Relaxed surfaces of NbPt12Ga3 (P4/mmm)

Miller indices refer to the conventional cell with roughly a = 4.0 Å, c = 15.8 Å. A slab's termination, or an adsorbate's site, needn't be the most stable one. Unless it was free, the lattice is the bulk crystal's, which may come from another functional.

A (114) slab with N added as an adsorbate (12 Ga, 1 N, 4 Nb and 48 Pt atoms), relaxed in RPBE with the first 32 atoms held:
65
Lattice="5.6389 0 0 0 19.4852 0 0 0 21.8315" pbc="T T F"
Ga 2.819 4.831 6.135
Pt 0 4.881 6.113
Pt 2.819 0.004 6.209
Ga 0 0.057 6.221
Pt 1.437 7.323 6.213
Pt 4.202 7.323 6.213
Ga 0 9.597 6.184
Pt 2.819 9.762 6.244
Pt 1.394 12.254 6.165
Pt 4.245 12.254 6.165
Pt 0 14.629 6.186
Pt 1.397 2.471 6.34
Pt 4.242 2.471 6.34
Nb 2.819 14.674 6.376
Pt 1.443 17.085 6.355
Pt 4.196 17.085 6.355
Nb 0 12.952 8.339
Pt 1.407 5.53 8.392
Pt 4.232 5.53 8.392
Ga 2.819 8.024 8.353
Pt 1.406 0.659 8.507
Pt 4.233 0.659 8.507
Ga 0 3.216 8.486
Pt 1.403 10.557 8.528
Pt 4.236 10.557 8.528
Pt 2.819 12.931 8.523
Pt 1.4 15.337 8.537
Pt 4.239 15.337 8.537
Pt 0 8.023 8.561
Ga 2.819 17.878 8.576
Pt 2.819 3.091 8.678
Pt 0 17.729 8.767
Pt 0 1.704 10.646
Pt 2.819 6.536 10.632
Ga 0 6.412 10.747
Pt 0 11.384 10.744
Ga 2.819 1.575 10.832
Pt 1.411 4.129 10.823
Pt 4.228 4.129 10.823
Pt 1.409 8.937 10.787
Pt 4.23 8.937 10.787
Pt 1.42 13.743 10.808
Pt 4.219 13.743 10.808
Pt 2.819 16.271 10.767
Pt 1.41 18.754 10.942
Pt 4.229 18.754 10.942
Nb 2.819 11.32 10.972
Ga 0 16.253 10.974
Pt 1.422 2.26 12.99
Pt 4.217 2.26 12.99
Pt 1.436 7.107 13.017
Pt 4.202 7.107 13.017
Pt 0 4.677 13.137
Ga 2.819 4.654 13.115
Nb 0 9.554 13.095
Pt 2.819 9.681 13.099
Pt 0 14.495 13.098
Ga 2.819 14.654 13.144
Pt 1.384 16.928 13.113
Pt 4.255 16.928 13.113
Pt 1.421 12.032 13.15
Pt 4.218 12.032 13.15
Ga 0 19.391 13.215
Pt 2.819 19.354 13.23
N 0 8.01 14.233

A (114) slab with N added as an adsorbate (12 Ga, 1 N, 4 Nb and 48 Pt atoms), relaxed in RPBE with the first 32 atoms held:
65
Lattice="5.6389 0 0 0 19.4852 0 0 0 21.8315" pbc="T T F"
Ga 2.819 4.831 6.135
Pt 0 4.881 6.113
Pt 2.819 0.004 6.209
Ga 0 0.057 6.221
Pt 1.437 7.323 6.213
Pt 4.202 7.323 6.213
Ga 0 9.597 6.184
Pt 2.819 9.762 6.244
Pt 1.394 12.254 6.165
Pt 4.245 12.254 6.165
Pt 0 14.629 6.186
Pt 1.397 2.471 6.34
Pt 4.242 2.471 6.34
Nb 2.819 14.674 6.376
Pt 1.443 17.085 6.355
Pt 4.196 17.085 6.355
Nb 0 12.952 8.339
Pt 1.407 5.53 8.392
Pt 4.232 5.53 8.392
Ga 2.819 8.024 8.353
Pt 1.406 0.659 8.507
Pt 4.233 0.659 8.507
Ga 0 3.216 8.486
Pt 1.403 10.557 8.528
Pt 4.236 10.557 8.528
Pt 2.819 12.931 8.523
Pt 1.4 15.337 8.537
Pt 4.239 15.337 8.537
Pt 0 8.023 8.561
Ga 2.819 17.878 8.576
Pt 2.819 3.091 8.678
Pt 0 17.729 8.767
Pt 2.747 6.536 10.595
Pt 5.583 1.698 10.657
Ga 0.049 6.391 10.698
Ga 2.829 1.581 10.849
Pt 1.44 4.058 10.815
Pt 4.252 4.185 10.832
Pt 1.414 8.949 10.813
Pt 4.226 8.955 10.82
Pt 0.025 11.366 10.773
Pt 1.423 13.741 10.791
Pt 4.23 13.74 10.8
Pt 2.794 16.271 10.771
Pt 4.242 18.716 10.927
Nb 2.849 11.318 10.97
Ga 0.005 16.274 10.984
Pt 1.428 18.794 10.952
Pt 4.368 7.064 12.859
Pt 1.344 2.173 12.998
Pt 4.15 2.407 13.005
Pt 0.163 4.72 13.129
Ga 2.857 4.692 13.122
Pt 1.526 7.112 13.099
Nb 0.026 9.667 13.051
Pt 1.504 12.122 13.129
Pt 4.281 12.051 13.135
Pt 0.037 14.541 13.08
Pt 4.22 16.89 13.128
Pt 1.349 17.021 13.13
Pt 2.928 9.651 13.229
Ga 2.792 14.691 13.157
Pt 2.936 19.388 13.221
Ga 5.623 19.388 13.229
N 1.329 8.773 14.195

A (114) slab (12 Ga, 4 Nb and 48 Pt atoms), relaxed in RPBE with the first 32 atoms held:
64
Lattice="5.6389 0 0 0 19.4852 0 0 0 21.8315" pbc="T T F"
Ga 2.819 4.831 6.135
Pt 0 4.881 6.113
Pt 2.819 0.004 6.209
Ga 0 0.057 6.221
Pt 1.437 7.323 6.213
Pt 4.202 7.323 6.213
Ga 0 9.597 6.184
Pt 2.819 9.762 6.244
Pt 1.394 12.254 6.165
Pt 4.245 12.254 6.165
Pt 0 14.629 6.186
Pt 1.397 2.471 6.34
Pt 4.242 2.471 6.34
Nb 2.819 14.674 6.376
Pt 1.443 17.085 6.355
Pt 4.196 17.085 6.355
Nb 0 12.952 8.339
Pt 1.407 5.53 8.392
Pt 4.232 5.53 8.392
Ga 2.819 8.024 8.353
Pt 1.406 0.659 8.507
Pt 4.233 0.659 8.507
Ga 0 3.216 8.486
Pt 1.403 10.557 8.528
Pt 4.236 10.557 8.528
Pt 2.819 12.931 8.523
Pt 1.4 15.337 8.537
Pt 4.239 15.337 8.537
Pt 0 8.023 8.561
Ga 2.819 17.878 8.576
Pt 2.819 3.091 8.678
Pt 0 17.729 8.767
Pt 2.819 6.551 10.564
Pt 0 1.705 10.653
Ga 2.819 1.576 10.842
Pt 1.416 4.135 10.826
Pt 4.223 4.135 10.826
Ga 0 6.399 10.753
Pt 1.42 8.945 10.792
Pt 4.219 8.945 10.792
Pt 0 11.349 10.809
Pt 1.416 13.724 10.802
Pt 4.222 13.724 10.802
Pt 2.819 16.262 10.771
Pt 1.411 18.751 10.941
Pt 4.228 18.751 10.941
Nb 2.819 11.331 10.992
Ga 0 16.259 10.98
Pt 1.422 2.313 12.988
Pt 4.217 2.313 12.988
Pt 1.378 7.189 12.971
Pt 4.261 7.189 12.971
Nb 0 9.599 12.954
Ga 2.819 4.727 13.114
Pt 0 4.783 13.121
Pt 2.819 9.647 13.147
Pt 0 14.511 13.088
Pt 1.382 16.949 13.12
Pt 4.257 16.949 13.12
Pt 1.426 12.021 13.168
Pt 4.213 12.021 13.168
Ga 2.819 14.683 13.151
Ga 0 19.439 13.203
Pt 2.819 19.388 13.219

A (114) slab with H added as an adsorbate (24 Ga, 1 H, 8 Nb and 96 Pt atoms), relaxed in RPBE with the first 64 atoms held:
129
Lattice="11.2777 0 0 0 19.4852 0 0 0 21.8315" pbc="T T F"
Ga 2.819 4.831 6.135
Ga 8.458 4.831 6.135
Pt 0 4.881 6.113
Pt 5.639 4.881 6.113
Pt 2.819 0.004 6.209
Pt 8.458 0.004 6.209
Ga 0 0.057 6.221
Ga 5.639 0.057 6.221
Pt 1.437 7.323 6.213
Pt 4.202 7.323 6.213
Pt 7.076 7.323 6.213
Pt 9.841 7.323 6.213
Ga 0 9.597 6.184
Ga 5.639 9.597 6.184
Pt 2.819 9.762 6.244
Pt 8.458 9.762 6.244
Pt 1.394 12.254 6.165
Pt 4.245 12.254 6.165
Pt 7.033 12.254 6.165
Pt 9.884 12.254 6.165
Pt 0 14.629 6.186
Pt 5.639 14.629 6.186
Pt 1.397 2.471 6.34
Pt 4.242 2.471 6.34
Pt 7.036 2.471 6.34
Pt 9.881 2.471 6.34
Nb 2.819 14.674 6.376
Nb 8.458 14.674 6.376
Pt 1.443 17.085 6.355
Pt 4.196 17.085 6.355
Pt 7.082 17.085 6.355
Pt 9.835 17.085 6.355
Nb 0 12.952 8.339
Nb 5.639 12.952 8.339
Pt 1.407 5.53 8.392
Pt 4.232 5.53 8.392
Pt 7.046 5.53 8.392
Pt 9.871 5.53 8.392
Ga 2.819 8.024 8.353
Ga 8.458 8.024 8.353
Pt 1.406 0.659 8.507
Pt 4.233 0.659 8.507
Pt 7.045 0.659 8.507
Pt 9.872 0.659 8.507
Ga 0 3.216 8.486
Ga 5.639 3.216 8.486
Pt 1.403 10.557 8.528
Pt 4.236 10.557 8.528
Pt 7.042 10.557 8.528
Pt 9.875 10.557 8.528
Pt 2.819 12.931 8.523
Pt 8.458 12.931 8.523
Pt 1.4 15.337 8.537
Pt 4.239 15.337 8.537
Pt 7.039 15.337 8.537
Pt 9.877 15.337 8.537
Pt 0 8.023 8.561
Pt 5.639 8.023 8.561
Ga 2.819 17.878 8.576
Ga 8.458 17.878 8.576
Pt 2.819 3.091 8.678
Pt 8.458 3.091 8.678
Pt 0 17.729 8.767
Pt 5.639 17.729 8.767
Pt 2.819 6.554 10.565
Pt 8.458 6.552 10.573
Pt 0.027 1.712 10.663
Pt 5.612 1.712 10.663
Ga 8.458 1.57 10.834
Pt 1.416 4.134 10.834
Pt 4.222 4.134 10.834
Pt 7.053 4.129 10.813
Pt 9.863 4.129 10.813
Ga 5.641 6.403 10.754
Ga 11.275 6.403 10.754
Pt 1.418 8.949 10.795
Pt 4.221 8.949 10.795
Pt 7.06 8.95 10.793
Pt 9.857 8.95 10.793
Pt -0.001 11.356 10.807
Pt 5.64 11.356 10.807
Pt 1.418 13.726 10.801
Pt 4.22 13.726 10.801
Pt 7.053 13.735 10.806
Pt 9.863 13.735 10.806
Pt 2.819 16.262 10.771
Pt 8.458 16.268 10.766
Ga 2.819 1.606 10.903
Pt 1.423 18.76 10.938
Pt 4.216 18.76 10.938
Pt 7.044 18.758 10.937
Pt 9.872 18.758 10.937
Nb 2.819 11.331 10.991
Nb 8.458 11.34 10.989
Ga 0.006 16.268 10.977
Ga 5.633 16.268 10.977
Pt 7.062 2.32 12.978
Pt 9.854 2.32 12.978
Pt 1.372 7.195 12.97
Pt 4.267 7.195 12.97
Pt 7.023 7.223 12.986
Pt 9.894 7.223 12.986
Nb 0 9.616 12.957
Nb 5.639 9.616 12.957
Pt 1.415 2.369 13.081
Pt 4.224 2.369 13.081
Ga 8.458 4.742 13.112
Ga 2.819 4.777 13.1
Pt 5.69 4.811 13.11
Pt 11.227 4.811 13.11
Pt 2.819 9.653 13.144
Pt 8.458 9.673 13.147
Pt 0.028 14.532 13.084
Pt 5.611 14.532 13.084
Ga 8.458 14.691 13.143
Pt 1.389 16.981 13.118
Pt 4.249 16.981 13.118
Pt 7.017 16.957 13.11
Pt 9.9 16.957 13.11
Pt 1.427 12.029 13.166
Pt 4.212 12.029 13.166
Pt 7.064 12.047 13.16
Pt 9.853 12.047 13.16
Ga 2.819 14.7 13.153
Pt 8.458 19.392 13.21
Ga 0.004 19.459 13.189
Ga 5.635 19.459 13.189
Pt 2.819 19.418 13.288
H 2.819 1.611 14.112

A (114) slab with H added as an adsorbate (24 Ga, 1 H, 8 Nb and 96 Pt atoms), relaxed in RPBE with the first 64 atoms held:
129
Lattice="11.2777 0 0 0 19.4852 0 0 0 21.8315" pbc="T T F"
Ga 2.819 4.831 6.135
Ga 8.458 4.831 6.135
Pt 0 4.881 6.113
Pt 5.639 4.881 6.113
Pt 2.819 0.004 6.209
Pt 8.458 0.004 6.209
Ga 0 0.057 6.221
Ga 5.639 0.057 6.221
Pt 1.437 7.323 6.213
Pt 4.202 7.323 6.213
Pt 7.076 7.323 6.213
Pt 9.841 7.323 6.213
Ga 0 9.597 6.184
Ga 5.639 9.597 6.184
Pt 2.819 9.762 6.244
Pt 8.458 9.762 6.244
Pt 1.394 12.254 6.165
Pt 4.245 12.254 6.165
Pt 7.033 12.254 6.165
Pt 9.884 12.254 6.165
Pt 0 14.629 6.186
Pt 5.639 14.629 6.186
Pt 1.397 2.471 6.34
Pt 4.242 2.471 6.34
Pt 7.036 2.471 6.34
Pt 9.881 2.471 6.34
Nb 2.819 14.674 6.376
Nb 8.458 14.674 6.376
Pt 1.443 17.085 6.355
Pt 4.196 17.085 6.355
Pt 7.082 17.085 6.355
Pt 9.835 17.085 6.355
Nb 0 12.952 8.339
Nb 5.639 12.952 8.339
Pt 1.407 5.53 8.392
Pt 4.232 5.53 8.392
Pt 7.046 5.53 8.392
Pt 9.871 5.53 8.392
Ga 2.819 8.024 8.353
Ga 8.458 8.024 8.353
Pt 1.406 0.659 8.507
Pt 4.233 0.659 8.507
Pt 7.045 0.659 8.507
Pt 9.872 0.659 8.507
Ga 0 3.216 8.486
Ga 5.639 3.216 8.486
Pt 1.403 10.557 8.528
Pt 4.236 10.557 8.528
Pt 7.042 10.557 8.528
Pt 9.875 10.557 8.528
Pt 2.819 12.931 8.523
Pt 8.458 12.931 8.523
Pt 1.4 15.337 8.537
Pt 4.239 15.337 8.537
Pt 7.039 15.337 8.537
Pt 9.877 15.337 8.537
Pt 0 8.023 8.561
Pt 5.639 8.023 8.561
Ga 2.819 17.878 8.576
Ga 8.458 17.878 8.576
Pt 2.819 3.091 8.678
Pt 8.458 3.091 8.678
Pt 0 17.729 8.767
Pt 5.639 17.729 8.767
Pt 0 1.717 10.648
Pt 2.82 6.558 10.563
Pt 8.458 6.558 10.563
Pt 5.639 1.711 10.658
Ga 2.826 1.587 10.845
Ga 8.452 1.587 10.845
Pt 1.415 4.143 10.828
Pt 4.226 4.143 10.822
Pt 7.052 4.143 10.822
Pt 9.862 4.143 10.828
Ga 0 6.407 10.756
Ga 5.639 6.411 10.755
Pt 1.417 8.951 10.793
Pt 4.217 8.953 10.793
Pt 7.06 8.953 10.793
Pt 9.86 8.951 10.793
Pt 0 11.367 10.81
Pt 5.639 11.352 10.809
Pt 4.217 13.724 10.801
Pt 7.061 13.724 10.801
Pt 1.399 13.76 10.821
Pt 9.878 13.76 10.821
Pt 2.82 16.268 10.768
Pt 8.458 16.268 10.768
Pt 1.415 18.764 10.943
Pt 4.23 18.753 10.935
Pt 7.047 18.753 10.935
Pt 9.863 18.764 10.943
Nb 2.814 11.338 10.992
Nb 8.464 11.338 10.992
Ga 0 16.257 10.983
Ga 5.639 16.261 10.973
Pt 1.424 2.317 12.988
Pt 4.216 2.344 12.996
Pt 7.061 2.344 12.996
Pt 9.854 2.317 12.988
Pt 1.376 7.201 12.975
Pt 4.26 7.205 12.975
Pt 7.018 7.205 12.975
Pt 9.902 7.201 12.975
Nb 0 9.611 12.954
Nb 5.639 9.611 12.955
Ga 2.817 4.744 13.113
Ga 8.46 4.744 13.113
Pt 0 4.792 13.125
Pt 5.639 4.806 13.117
Pt 2.817 9.658 13.147
Pt 8.461 9.658 13.147
Pt 5.639 14.513 13.078
Ga 2.828 14.682 13.123
Ga 8.45 14.682 13.123
Pt 1.381 16.983 13.111
Pt 4.256 16.953 13.114
Pt 7.022 16.953 13.114
Pt 9.896 16.983 13.111
Pt 1.429 12.032 13.164
Pt 4.215 12.028 13.166
Pt 7.063 12.028 13.166
Pt 9.849 12.032 13.164
Pt 0 14.523 13.21
Pt 2.852 19.406 13.216
Pt 8.426 19.406 13.216
Ga 0 19.462 13.188
Ga 5.639 19.46 13.201
H 0 14.972 14.727

A (114) slab (24 Ga, 8 Nb and 96 Pt atoms), relaxed in RPBE with the first 64 atoms held:
128
Lattice="11.2777 0 0 0 19.4852 0 0 0 21.8315" pbc="T T F"
Ga 2.819 4.831 6.135
Ga 8.458 4.831 6.135
Pt 0 4.881 6.113
Pt 5.639 4.881 6.113
Pt 2.819 0.004 6.209
Pt 8.458 0.004 6.209
Ga 0 0.057 6.221
Ga 5.639 0.057 6.221
Pt 1.437 7.323 6.213
Pt 4.202 7.323 6.213
Pt 7.076 7.323 6.213
Pt 9.841 7.323 6.213
Ga 0 9.597 6.184
Ga 5.639 9.597 6.184
Pt 2.819 9.762 6.244
Pt 8.458 9.762 6.244
Pt 1.394 12.254 6.165
Pt 4.245 12.254 6.165
Pt 7.033 12.254 6.165
Pt 9.884 12.254 6.165
Pt 0 14.629 6.186
Pt 5.639 14.629 6.186
Pt 1.397 2.471 6.34
Pt 4.242 2.471 6.34
Pt 7.036 2.471 6.34
Pt 9.881 2.471 6.34
Nb 2.819 14.674 6.376
Nb 8.458 14.674 6.376
Pt 1.443 17.085 6.355
Pt 4.196 17.085 6.355
Pt 7.082 17.085 6.355
Pt 9.835 17.085 6.355
Nb 0 12.952 8.339
Nb 5.639 12.952 8.339
Pt 1.407 5.53 8.392
Pt 4.232 5.53 8.392
Pt 7.046 5.53 8.392
Pt 9.871 5.53 8.392
Ga 2.819 8.024 8.353
Ga 8.458 8.024 8.353
Pt 1.406 0.659 8.507
Pt 4.233 0.659 8.507
Pt 7.045 0.659 8.507
Pt 9.872 0.659 8.507
Ga 0 3.216 8.486
Ga 5.639 3.216 8.486
Pt 1.403 10.557 8.528
Pt 4.236 10.557 8.528
Pt 7.042 10.557 8.528
Pt 9.875 10.557 8.528
Pt 2.819 12.931 8.523
Pt 8.458 12.931 8.523
Pt 1.4 15.337 8.537
Pt 4.239 15.337 8.537
Pt 7.039 15.337 8.537
Pt 9.877 15.337 8.537
Pt 0 8.023 8.561
Pt 5.639 8.023 8.561
Ga 2.819 17.878 8.576
Ga 8.458 17.878 8.576
Pt 2.819 3.091 8.678
Pt 8.458 3.091 8.678
Pt 0 17.729 8.767
Pt 5.639 17.729 8.767
Pt 2.819 6.556 10.564
Pt 8.458 6.553 10.565
Pt 0.004 1.709 10.651
Pt 5.635 1.709 10.651
Ga 2.819 1.582 10.846
Ga 8.458 1.579 10.842
Pt 1.412 4.145 10.825
Pt 4.227 4.145 10.825
Pt 7.054 4.135 10.824
Pt 9.863 4.135 10.824
Ga 5.642 6.404 10.755
Ga 11.274 6.404 10.755
Pt 1.417 8.947 10.794
Pt 4.222 8.947 10.794
Pt 7.06 8.947 10.793
Pt 9.857 8.947 10.793
Pt 5.641 11.352 10.808
Pt 11.276 11.352 10.808
Pt 1.417 13.723 10.801
Pt 4.221 13.723 10.801
Pt 7.054 13.731 10.805
Pt 9.862 13.731 10.805
Pt 2.819 16.26 10.774
Pt 8.458 16.265 10.767
Pt 1.413 18.752 10.937
Pt 4.226 18.752 10.937
Pt 7.049 18.755 10.943
Pt 9.867 18.755 10.943
Nb 2.819 11.33 10.991
Nb 8.458 11.334 10.991
Ga 0.003 16.259 10.98
Ga 5.636 16.259 10.98
Pt 1.423 2.334 12.988
Pt 4.215 2.334 12.988
Pt 7.06 2.309 12.987
Pt 9.857 2.309 12.987
Pt 1.373 7.189 12.971
Pt 4.265 7.189 12.971
Pt 7.019 7.199 12.977
Pt 9.897 7.199 12.977
Nb 5.641 9.605 12.957
Nb 11.276 9.605 12.957
Ga 2.819 4.739 13.111
Ga 8.458 4.729 13.116
Pt 5.657 4.79 13.123
Pt 11.26 4.79 13.123
Pt 2.819 9.646 13.143
Pt 8.458 9.659 13.147
Pt 0.021 14.52 13.088
Pt 5.617 14.52 13.088
Ga 2.819 14.699 13.149
Ga 8.458 14.68 13.146
Pt 7.021 16.946 13.117
Pt 9.896 16.946 13.117
Pt 1.381 16.973 13.122
Pt 4.258 16.973 13.122
Pt 1.426 12.02 13.167
Pt 4.213 12.02 13.167
Pt 7.063 12.034 13.164
Pt 9.853 12.034 13.164
Ga 0.003 19.446 13.2
Pt 2.819 19.413 13.214
Ga 5.636 19.446 13.2
Pt 8.458 19.384 13.224

A (114) slab with CH3 added as an adsorbate (1 C, 24 Ga, 3 H, 8 Nb and 96 Pt atoms), relaxed in RPBE with the first 64 atoms held:
132
Lattice="11.2777 0 0 0 19.4852 0 0 0 21.8315" pbc="T T F"
Ga 2.819 4.831 6.135
Ga 8.458 4.831 6.135
Pt 0 4.881 6.113
Pt 5.639 4.881 6.113
Pt 2.819 0.004 6.209
Pt 8.458 0.004 6.209
Ga 0 0.057 6.221
Ga 5.639 0.057 6.221
Pt 1.437 7.323 6.213
Pt 4.202 7.323 6.213
Pt 7.076 7.323 6.213
Pt 9.841 7.323 6.213
Ga 0 9.597 6.184
Ga 5.639 9.597 6.184
Pt 2.819 9.762 6.244
Pt 8.458 9.762 6.244
Pt 1.394 12.254 6.165
Pt 4.245 12.254 6.165
Pt 7.033 12.254 6.165
Pt 9.884 12.254 6.165
Pt 0 14.629 6.186
Pt 5.639 14.629 6.186
Pt 1.397 2.471 6.34
Pt 4.242 2.471 6.34
Pt 7.036 2.471 6.34
Pt 9.881 2.471 6.34
Nb 2.819 14.674 6.376
Nb 8.458 14.674 6.376
Pt 1.443 17.085 6.355
Pt 4.196 17.085 6.355
Pt 7.082 17.085 6.355
Pt 9.835 17.085 6.355
Nb 0 12.952 8.339
Nb 5.639 12.952 8.339
Pt 1.407 5.53 8.392
Pt 4.232 5.53 8.392
Pt 7.046 5.53 8.392
Pt 9.871 5.53 8.392
Ga 2.819 8.024 8.353
Ga 8.458 8.024 8.353
Pt 1.406 0.659 8.507
Pt 4.233 0.659 8.507
Pt 7.045 0.659 8.507
Pt 9.872 0.659 8.507
Ga 0 3.216 8.486
Ga 5.639 3.216 8.486
Pt 1.403 10.557 8.528
Pt 4.236 10.557 8.528
Pt 7.042 10.557 8.528
Pt 9.875 10.557 8.528
Pt 2.819 12.931 8.523
Pt 8.458 12.931 8.523
Pt 1.4 15.337 8.537
Pt 4.239 15.337 8.537
Pt 7.039 15.337 8.537
Pt 9.877 15.337 8.537
Pt 0 8.023 8.561
Pt 5.639 8.023 8.561
Ga 2.819 17.878 8.576
Ga 8.458 17.878 8.576
Pt 2.819 3.091 8.678
Pt 8.458 3.091 8.678
Pt 0 17.729 8.767
Pt 5.639 17.729 8.767
Pt 2.835 6.556 10.565
Pt 8.478 6.558 10.561
Pt 0.037 1.71 10.655
Pt 5.685 1.715 10.657
Ga 2.813 1.584 10.846
Pt 4.202 4.102 10.826
Pt 9.846 4.112 10.826
Pt 1.396 4.17 10.822
Pt 7.032 4.182 10.827
Ga 5.607 6.408 10.754
Ga 11.259 6.408 10.755
Pt 1.414 8.949 10.792
Pt 7.053 8.943 10.79
Pt 4.208 8.96 10.793
Pt 9.858 8.959 10.793
Pt 0.006 11.378 10.806
Pt 5.639 11.35 10.809
Pt 4.216 13.718 10.792
Pt 7.059 13.727 10.802
Pt 9.875 13.76 10.824
Pt 2.879 16.28 10.758
Pt 8.485 16.268 10.774
Ga 8.45 1.597 10.855
Pt 1.39 13.796 10.854
Pt 1.392 18.713 10.941
Pt 7.034 18.726 10.93
Pt 4.214 18.805 10.946
Pt 9.845 18.797 10.933
Nb 2.805 11.344 10.991
Nb 8.453 11.334 10.985
Ga 0.007 16.221 10.991
Ga 5.661 16.274 10.982
Pt 4.276 2.235 12.997
Pt 9.915 2.269 12.995
Pt 1.487 2.4 12.991
Pt 7.121 2.432 13.004
Pt 1.37 7.186 12.966
Pt 4.247 7.233 12.99
Pt 7 7.162 12.953
Pt 9.896 7.221 12.982
Nb 5.633 9.608 12.953
Nb 11.272 9.612 12.951
Ga 2.811 4.76 13.117
Pt 5.535 4.79 13.125
Ga 8.465 4.768 13.113
Pt 11.221 4.798 13.123
Pt 8.426 9.643 13.141
Pt 2.793 9.668 13.148
Pt 5.619 14.532 13.075
Ga 2.924 14.663 13.103
Ga 8.462 14.675 13.115
Pt 1.462 16.833 13.094
Pt 7.102 16.911 13.13
Pt 4.335 17.045 13.117
Pt 9.979 17.082 13.093
Pt 4.214 12.023 13.166
Pt 7.063 12.038 13.16
Pt 9.845 11.986 13.168
Pt 1.425 12.059 13.158
Pt 2.723 19.39 13.223
Ga 5.66 19.447 13.21
Pt 8.363 19.433 13.21
Ga 0.021 19.468 13.193
Pt 11.141 14.489 13.323
C 11.142 14.682 15.423
H 10.495 13.883 15.81
H 0.889 14.544 15.786
H 10.763 15.655 15.756
